Relaxed surfaces of Li2BaAu3 (Cmcm)

Miller indices refer to the conventional cell with roughly a = 11.2 Å, b = 8.9 Å, c = 5.5 Å. A slab's termination, or an adsorbate's site, needn't be the most stable one. Unless it was free, the lattice is the bulk crystal's, which may come from another functional.

A (110) slab with O added as an adsorbate (12 Au, 4 Ba, 8 Li and 1 O atoms), relaxed in RPBE with the first 17 atoms held:
25
Lattice="5.621 0 0 0 7.2333 0 0 0 28.6708" pbc="T T F"
Au 4.216 0.404 6.749
Au 1.405 0.987 7.027
Ba 4.216 3.314 8.193
Li 0.003 7.06 8.916
Li 2.807 7.06 8.916
Au 1.405 4.917 9.779
Au 1.405 2.001 9.857
Au 4.216 1.215 10.842
Au 4.216 5.533 10.92
Li 0 3.39 11.771
Li 2.81 3.39 11.771
Ba 1.405 7.151 12.469
Au 4.216 1.788 13.702
Au 1.405 3.038 14.049
Ba 4.216 4.907 15.283
Li 0 1.435 15.981
Li 2.81 1.435 15.981
Au 1.405 6.453 16.485
Au 1.405 3.529 16.999
Au 4.216 7.186 17.745
Au 4.216 2.922 17.986
Li 0.119 5.141 18.95
Li 2.692 5.141 18.95
Ba 1.405 0.973 19.586
O 1.405 5.968 19.888

A (110) slab (12 Au, 4 Ba and 8 Li atoms), relaxed in RPBE with the first 17 atoms held:
24
Lattice="5.621 0 0 0 7.2333 0 0 0 28.6708" pbc="T T F"
Au 4.216 0.404 6.749
Au 1.405 0.987 7.027
Ba 4.216 3.314 8.193
Li 0.003 7.06 8.916
Li 2.807 7.06 8.916
Au 1.405 4.917 9.779
Au 1.405 2.001 9.857
Au 4.216 1.215 10.842
Au 4.216 5.533 10.92
Li 0 3.39 11.771
Li 2.81 3.39 11.771
Ba 1.405 7.151 12.469
Au 4.216 1.788 13.702
Au 1.405 3.038 14.049
Ba 4.216 4.907 15.283
Li 0 1.435 15.981
Li 2.81 1.435 15.981
Au 1.405 6.497 16.826
Au 1.405 3.579 16.934
Au 4.216 7.164 17.974
Au 4.216 2.818 18.104
Li 2.839 5.016 18.662
Li 5.592 5.016 18.662
Ba 1.405 1.376 19.355
